Relaxed structures from a DFT study of Ni at the Σ9 (221)[1-10] symmetric tilt grain boundary in fcc Cu

They can include metastable forms and reference structures, such as a clean host or a free molecule. Learned potentials proposed many of the starting structures, and made any amorphous part.

A bicrystal and its third vector (Cu159Ni), relaxed in r2SCAN:
160
Lattice="5.0567 7.5851 0.0002 -5.0567 7.5851 0.0006 -0.0009 0.0012 24.3412" pbc="T T T"
Cu 0.005 0.868 0.545
Cu -2.523 8.453 0.545
Cu 0.006 8.453 0.545
Cu 2.534 8.453 0.545
Cu -1.258 2.916 1.049
Cu 1.27 2.916 1.049
Cu -1.258 10.501 1.049
Cu 1.27 10.502 1.049
Cu -2.523 5.087 1.558
Cu 0.005 5.087 1.558
Cu 2.534 5.087 1.557
Cu 0.006 12.672 1.558
Cu -3.785 7.141 2.218
Cu -1.257 7.141 2.218
Cu 1.272 7.141 2.218
Cu 3.8 7.141 2.217
Cu 0.01 1.673 2.86
Cu -2.519 9.258 2.86
Cu 0.01 9.258 2.861
Cu 2.538 9.258 2.86
Cu -1.254 3.806 3.386
Cu 1.274 3.806 3.385
Cu -1.254 11.392 3.385
Cu 1.274 11.391 3.386
Cu -2.517 5.897 3.989
Cu 0.011 5.897 3.989
Cu 2.539 5.897 3.988
Cu 0.011 13.482 3.989
Cu -3.779 7.988 4.62
Cu -1.251 7.989 4.621
Cu 1.277 7.988 4.62
Cu 3.806 7.988 4.619
Cu 0.014 2.53 5.191
Cu -2.514 10.116 5.192
Cu 0.013 10.116 5.192
Cu 2.542 10.116 5.191
Cu -1.249 4.637 5.774
Cu 1.28 4.636 5.776
Cu -1.249 12.223 5.775
Cu 1.278 12.221 5.776
Cu -2.511 6.724 6.398
Cu 0.016 6.724 6.398
Cu 2.544 6.724 6.397
Cu 0.017 14.309 6.397
Cu -3.776 8.831 6.977
Cu -1.247 8.835 6.983
Cu 1.282 8.831 6.977
Cu 3.81 8.831 6.978
Cu 0.02 3.372 7.552
Cu -2.503 10.952 7.557
Cu 0.012 10.952 7.557
Cu 2.545 10.957 7.552
Cu -1.244 5.463 8.185
Cu 1.284 5.465 8.184
Cu 1.285 13.05 8.184
Cu -1.244 13.052 8.181
Cu -5.034 7.556 8.783
Cu -2.5 7.565 8.78
Cu 0.012 7.565 8.781
Cu 2.546 7.557 8.783
Cu -1.242 2.103 9.309
Cu 1.298 2.103 9.308
Ni -1.242 9.693 9.309
Cu 1.275 9.689 9.308
Cu 2.558 4.21 9.945
Cu 0.018 11.795 9.946
Cu -2.507 4.217 9.955
Cu 0.026 4.217 9.955
Cu -3.77 6.272 10.609
Cu -1.241 6.269 10.612
Cu 1.288 6.272 10.61
Cu 3.816 6.272 10.609
Cu 0.031 0.861 11.116
Cu -2.492 8.447 11.098
Cu 0.02 8.448 11.098
Cu 2.554 8.446 11.116
Cu -1.237 2.905 11.626
Cu 1.294 2.904 11.626
Cu -1.237 10.489 11.615
Cu 1.289 10.49 11.626
Cu -2.513 6.716 12.71
Cu 0.02 6.716 12.71
Cu 2.547 6.707 12.712
Cu 0.017 14.292 12.712
Cu -1.247 4.666 13.207
Cu 1.28 4.66 13.213
Cu -1.247 12.242 13.211
Cu 1.282 12.245 13.213
Cu 0.022 2.495 13.729
Cu -2.505 10.079 13.73
Cu 0.019 10.079 13.73
Cu 2.549 10.08 13.73
Cu -3.775 8.024 14.385
Cu -1.246 8.021 14.388
Cu 1.283 8.024 14.384
Cu 3.811 8.023 14.385
Cu -2.512 5.905 15.025
Cu 0.016 5.905 15.024
Cu 2.545 5.904 15.025
Cu 0.016 13.489 15.026
Cu -1.248 3.774 15.551
Cu 1.28 3.773 15.554
Cu -1.248 11.357 15.554
Cu 1.281 11.358 15.554
Cu 0.015 1.68 16.156
Cu -2.513 9.265 16.157
Cu 0.016 9.265 16.157
Cu 2.544 9.266 16.156
Cu -3.779 7.174 16.787
Cu -1.251 7.173 16.788
Cu 1.278 7.174 16.787
Cu 3.806 7.174 16.787
Cu -2.515 5.047 17.359
Cu 0.013 5.047 17.359
Cu 2.541 5.046 17.358
Cu 0.013 12.632 17.359
Cu -1.252 2.939 17.94
Cu 1.276 2.939 17.941
Cu -1.252 10.523 17.942
Cu 1.277 10.524 17.941
Cu 0.011 0.852 18.566
Cu -2.518 8.437 18.567
Cu 0.011 8.437 18.567
Cu 2.539 8.437 18.566
Cu -3.782 6.329 19.148
Cu -1.254 6.33 19.149
Cu 1.275 6.329 19.148
Cu 3.803 6.33 19.148
Cu -2.519 4.202 19.719
Cu 0.009 4.202 19.719
Cu 2.538 4.202 19.719
Cu 0.009 11.787 19.719
Cu -1.256 2.11 20.351
Cu 1.272 2.11 20.351
Cu -1.257 9.695 20.352
Cu 1.272 9.695 20.351
Cu 0.008 0.019 20.955
Cu -2.521 7.604 20.955
Cu 0.008 7.604 20.955
Cu 2.536 7.604 20.955
Cu -1.258 5.47 21.48
Cu 1.271 5.47 21.48
Cu -1.258 13.055 21.48
Cu 1.271 13.055 21.48
Cu 0.005 3.353 22.122
Cu -2.523 10.938 22.122
Cu 0.005 10.938 22.122
Cu 2.534 10.938 22.122
Cu -3.789 8.884 22.783
Cu -1.26 8.883 22.783
Cu 1.268 8.883 22.783
Cu 3.797 8.884 22.783
Cu -2.525 6.712 23.292
Cu 0.004 6.711 23.292
Cu 2.532 6.712 23.291
Cu 0.004 14.297 23.291
Cu -1.26 4.663 23.796
Cu 1.268 4.664 23.796
Cu -1.26 12.248 23.796
Cu 1.268 12.249 23.796

A bicrystal and its third vector (Cu79Ni), relaxed in r2SCAN:
80
Lattice="5.0567 0 -0.0009 2.5284 7.5851 0.0015 -0.0042 0.0061 24.3343" pbc="T T T"
Cu 2.531 0.872 0.549
Cu 5.061 0.872 0.548
Cu 1.267 2.922 1.05
Cu 3.795 2.92 1.05
Cu 2.533 5.089 1.564
Cu 5.061 5.089 1.563
Cu 3.796 7.143 2.22
Cu 6.325 7.145 2.22
Cu 2.531 1.677 2.862
Cu 5.061 1.677 2.861
Cu 3.796 3.808 3.388
Cu 6.324 3.809 3.389
Cu 2.533 5.899 3.992
Cu 5.059 5.9 3.991
Cu 1.268 0.407 4.623
Cu 3.796 0.406 4.62
Cu 2.532 2.534 5.194
Cu 5.06 2.534 5.193
Cu 3.796 4.638 5.781
Cu 6.324 4.639 5.777
Cu 2.532 6.727 6.399
Cu 5.06 6.726 6.398
Cu 3.796 1.249 6.975
Cu 1.267 1.253 6.984
Cu 2.527 3.369 7.559
Cu 5.066 3.369 7.558
Cu 3.796 5.466 8.186
Cu 6.324 5.473 8.184
Cu 2.537 7.57 8.78
Cu 5.054 7.57 8.779
Ni 1.268 2.111 9.304
Cu 3.796 2.107 9.306
Cu 2.526 4.21 9.946
Cu 5.065 4.21 9.946
Cu 3.794 6.266 10.61
Cu 6.323 6.276 10.606
Cu 2.527 0.867 11.093
Cu 5.067 0.867 11.092
Cu 1.268 2.905 11.614
Cu 3.796 2.909 11.626
Cu 2.524 6.726 12.709
Cu 5.058 6.727 12.708
Cu 3.79 4.677 13.204
Cu 6.319 4.667 13.202
Cu 2.528 2.508 13.728
Cu 5.057 2.508 13.727
Cu 1.263 0.45 14.385
Cu 3.791 0.452 14.383
Cu 2.526 5.917 15.021
Cu 5.055 5.917 15.02
Cu 1.263 3.788 15.548
Cu 3.791 3.788 15.551
Cu 2.526 1.695 16.153
Cu 5.055 1.695 16.152
Cu 3.791 7.187 16.785
Cu 6.319 7.189 16.783
Cu 2.526 5.061 17.356
Cu 5.055 5.061 17.355
Cu 1.262 2.954 17.937
Cu 3.791 2.952 17.939
Cu 2.526 0.868 18.563
Cu 5.055 0.868 18.562
Cu 3.79 6.344 19.144
Cu 6.319 6.346 19.143
Cu 2.526 4.217 19.716
Cu 5.055 4.217 19.715
Cu 1.262 2.126 20.348
Cu 3.79 2.126 20.35
Cu 5.054 0.035 20.95
Cu 2.526 0.035 20.95
Cu 3.79 5.487 21.476
Cu 6.319 5.486 21.475
Cu 2.526 3.37 22.119
Cu 5.054 3.37 22.118
Cu 1.261 1.315 22.778
Cu 3.789 1.315 22.779
Cu 2.526 6.729 23.286
Cu 5.055 6.729 23.285
Cu 3.79 4.681 23.793
Cu 6.319 4.681 23.791

A bicrystal and its third vector (Cu39Ni), relaxed in r2SCAN:
40
Lattice="2.5284 0 -0.0006 0 7.5851 0.0092 -0.0063 0.0294 24.3073" pbc="T T T"
Cu 0.006 0.872 0.548
Cu 1.27 2.919 1.05
Cu 0.007 5.091 1.561
Cu 1.27 7.144 2.219
Cu 0.006 1.677 2.86
Cu 1.27 3.809 3.388
Cu 0.006 5.899 3.99
Cu 1.27 0.406 4.616
Cu 0.006 2.534 5.189
Cu 1.27 4.637 5.778
Cu 0.005 6.727 6.392
Cu 1.269 1.256 6.969
Cu 0.005 3.364 7.559
Cu 1.268 5.475 8.179
Cu 0.004 7.586 8.764
Ni 1.269 2.12 9.281
Cu 0.003 4.203 9.933
Cu 1.265 6.268 10.601
Cu 0.005 0.884 11.049
Cu 1.268 2.912 11.608
Cu 2.525 6.771 12.688
Cu 1.26 4.71 13.166
Cu -0.001 2.553 13.716
Cu 1.261 0.494 14.363
Cu -0.004 5.956 14.994
Cu 1.261 3.833 15.529
Cu -0.004 1.737 16.134
Cu 1.26 7.229 16.76
Cu -0.004 5.105 17.332
Cu 1.26 2.997 17.915
Cu -0.005 0.91 18.539
Cu 1.259 6.388 19.119
Cu -0.005 4.262 19.692
Cu 1.259 2.172 20.323
Cu -0.005 0.08 20.924
Cu 1.259 5.531 21.452
Cu -0.005 3.413 22.096
Cu 1.259 1.359 22.753
Cu -0.004 6.772 23.261
Cu 1.259 4.726 23.767
